Relaxed structures: Ag3In2GaSe6

In Ag3In2GaSe6, one In atom in 4 (site 1 of 3) was replaced by Zn, Cd or Pb. All runs used one cell of 24 atoms, in which the atoms and the lattice relaxed.

Ag3In2GaSe6 (C2), relaxed in PBEsol (VASP):
{"group": "C2", "cell": {"a": 8.508, "b": 11.618, "c": 13.456, "beta": 108.42}, "sites": [["Ag", "2a", 0, 0.0005, 0], ["Ag", "2b", 0, 0.2517, 0.5], ["Ag", "4c", 0.1685, 0.5048, 0.3291], ["Ag", "4c", 0.1739, 0.7544, 0.8424], ["Ga", "4c", 0.1661, 0.2525, 0.832], ["In", "2a", 0, 0.5029, 0], ["In", "2b", 0, 0.7553, 0.5], ["In", "4c", 0.1678, 0.0039, 0.329], ["Se", "4c", 0.0689, 0.3716, 0.1659], ["Se", "4c", 0.0825, 0.6324, 0.6704], ["Se", "4c", 0.085, 0.1342, 0.6746], ["Se", "4c", 0.095, 0.8694, 0.1652], ["Se", "4c", 0.242, 0.1313, 0.9874], ["Se", "4c", 0.249, 0.3826, 0.4996]]}

Zn substituting for In (site 1 of 3) in Ag3In2GaSe6 (C2), 1 in 4, relaxed in r2SCAN (VASP):
24
Lattice="-4.2707 -5.7284 -0.0019 -4.2707 5.7284 -0.0019 -4.2902 0 -12.8821" pbc="T T T"
Se -10.575 -1.418 -12.708
Ag -6.347 -2.913 -10.927
Se -8.391 1.435 -10.898
Se -8.671 -4.23 -10.767
Ga -6.438 2.852 -10.795
Ag -8.575 0.004 -8.746
In -4.309 -0.049 -8.676
Se -6.446 4.178 -8.742
Se -6.431 -1.547 -8.636
In -6.416 -2.941 -6.443
Se -8.558 1.302 -6.439
Se -4.273 1.302 -6.447
Ag -6.416 2.865 -6.443
Se -6.401 -1.547 -4.249
In -8.523 -0.049 -4.21
Ag -4.256 0.004 -4.14
Se -6.385 4.178 -4.144
Se -4.161 -4.23 -2.119
Ga -6.393 2.852 -2.091
Ag -6.484 -2.913 -1.959
Se -4.441 1.435 -1.988
Se -2.257 -1.418 -0.178
Zn -4.271 -0.001 -0.002
Ag -4.271 5.613 -0.002

Zn substituting for In (site 1 of 3) in Ag3In2GaSe6 (C2), 1 in 4, relaxed in PBEsol (VASP):
24
Lattice="-4.2128 -5.7421 -0.0072 -4.2128 5.7421 -0.0072 -4.2481 0 -12.7064" pbc="T T T"
Se -10.465 -1.418 -12.566
Ag -6.276 -2.909 -10.773
Se -8.535 -4.242 -10.65
Se -8.322 1.432 -10.736
Ga -6.366 2.852 -10.651
Ag -8.477 -0.007 -8.629
In -4.257 -0.048 -8.555
Se -6.345 4.182 -8.597
Se -6.379 -1.543 -8.549
In -6.337 -2.943 -6.36
Se -8.427 1.309 -6.39
Ag -6.337 2.859 -6.36
Se -4.247 1.309 -6.331
Se -6.294 -1.543 -4.172
In -8.417 -0.048 -4.166
Ag -4.197 -0.007 -4.092
Se -6.328 4.182 -4.124
Se -4.139 -4.242 -2.07
Ga -6.308 2.852 -2.069
Se -4.352 1.432 -1.984
Ag -6.398 -2.909 -1.948
Se -2.208 -1.418 -0.155
Zn -4.213 -0.001 -0.007
Ag -4.213 5.642 -0.007

Cd substituting for In (site 1 of 3) in Ag3In2GaSe6 (C2), 1 in 4, relaxed in r2SCAN (VASP):
24
Lattice="-4.2857 -5.8174 0.0003 -4.2857 5.8174 0.0003 -4.2987 0 -12.9152" pbc="T T T"
Se -10.729 -1.56 -12.732
Ag -6.398 -2.987 -10.91
Se -8.729 -4.29 -10.793
Ga -6.487 2.891 -10.76
Se -8.436 1.489 -10.744
In -4.316 -0.043 -8.716
Se -6.455 4.285 -8.749
Se -6.431 -1.563 -8.643
Ag -8.567 -0.021 -8.632
In -6.435 -2.982 -6.457
Se -4.294 1.366 -6.52
Ag -6.435 2.953 -6.457
Se -8.576 1.366 -6.394
Se -6.439 -1.563 -4.271
Ag -4.303 -0.021 -4.283
In -8.554 -0.043 -4.198
Se -6.415 4.285 -4.166
Se -4.434 1.489 -2.171
Ga -6.383 2.891 -2.154
Se -4.141 -4.29 -2.121
Ag -6.472 -2.987 -2.004
Se -2.141 -1.56 -0.183
Cd -4.286 -0.007 0
Ag -4.286 5.74 0

Cd substituting for In (site 1 of 3) in Ag3In2GaSe6 (C2), 1 in 4, relaxed in PBEsol (VASP):
24
Lattice="-4.2296 -5.8177 -0.0061 -4.2296 5.8177 -0.0061 -4.2616 0 -12.7464" pbc="T T T"
Se -10.622 -1.552 -12.603
Ag -6.334 -2.978 -10.76
Se -8.599 -4.293 -10.687
Se -8.372 1.483 -10.6
Ga -6.419 2.886 -10.629
Se -6.386 -1.556 -8.561
In -4.269 -0.042 -8.601
Se -6.359 4.278 -8.611
Ag -8.476 -0.025 -8.53
In -6.36 -2.978 -6.379
Se -8.448 1.369 -6.351
Se -4.273 1.369 -6.408
Ag -6.36 2.94 -6.379
Se -6.334 -1.556 -4.198
In -8.452 -0.042 -4.157
Ag -4.245 -0.025 -4.229
Se -6.362 4.278 -4.147
Se -4.348 1.483 -2.159
Se -4.122 -4.293 -2.072
Ga -6.302 2.886 -2.13
Ag -6.386 -2.978 -1.999
Se -2.099 -1.552 -0.155
Cd -4.23 -0.013 -0.006
Ag -4.23 5.749 -0.006

Pb substituting for In (site 1 of 3) in Ag3In2GaSe6 (C2), 1 in 4, spin-polarized, relaxed in r2SCAN (VASP):
24
Lattice="-4.3153 -5.8943 0.0123 -4.3153 5.8943 0.0123 -4.2923 0 -12.9463" pbc="T T T"
Se -10.941 -1.662 -12.713
Ag -6.486 -3.03 -10.911
Se -8.82 -4.326 -10.756
Ga -6.546 2.916 -10.697
Se -8.518 1.533 -10.631
In -4.353 -0.036 -8.7
Se -6.513 4.366 -8.742
Se -6.449 -1.58 -8.638
Ag -8.615 -0.076 -8.556
In -6.462 -3.018 -6.461
Se -4.304 1.418 -6.538
Ag -6.462 2.996 -6.461
Se -8.619 1.418 -6.384
Ag -4.308 -0.076 -4.365
Se -6.474 -1.58 -4.284
In -8.57 -0.036 -4.222
Se -6.41 4.366 -4.18
Se -4.405 1.533 -2.291
Se -4.103 -4.326 -2.166
Ga -6.377 2.916 -2.224
Ag -6.437 -3.03 -2.011
Se -1.982 -1.662 -0.208
Ag -4.315 -5.819 0.012
Pb -4.315 -0.094 0.012

Pb substituting for In (site 1 of 3) in Ag3In2GaSe6 (C2), 1 in 4, spin-polarized, relaxed in PBEsol (VASP):
24
Lattice="-4.2551 -5.9086 0.0111 -4.2551 5.9086 0.0111 -4.2355 0 -12.758" pbc="T T T"
Se -10.807 -1.657 -12.555
Ag -6.398 -3.022 -10.748
Se -8.661 -4.343 -10.626
Se -8.427 1.547 -10.465
Ga -6.444 2.922 -10.542
In -4.281 -0.04 -8.568
Se -6.387 4.366 -8.579
Se -6.383 -1.579 -8.54
Ag -8.492 -0.073 -8.456
In -6.373 -3.025 -6.368
Se -4.268 1.415 -6.407
Ag -6.373 2.975 -6.368
Se -8.478 1.415 -6.328
Ag -4.254 -0.073 -4.28
Se -6.363 -1.579 -4.196
In -8.464 -0.04 -4.168
Se -6.358 4.366 -4.157
Se -4.318 1.547 -2.271
Ga -6.301 2.922 -2.194
Se -4.085 -4.343 -2.11
Ag -6.348 -3.022 -1.988
Se -1.938 -1.657 -0.181
Ag -4.255 -5.84 0.011
Pb -4.255 -0.087 0.011
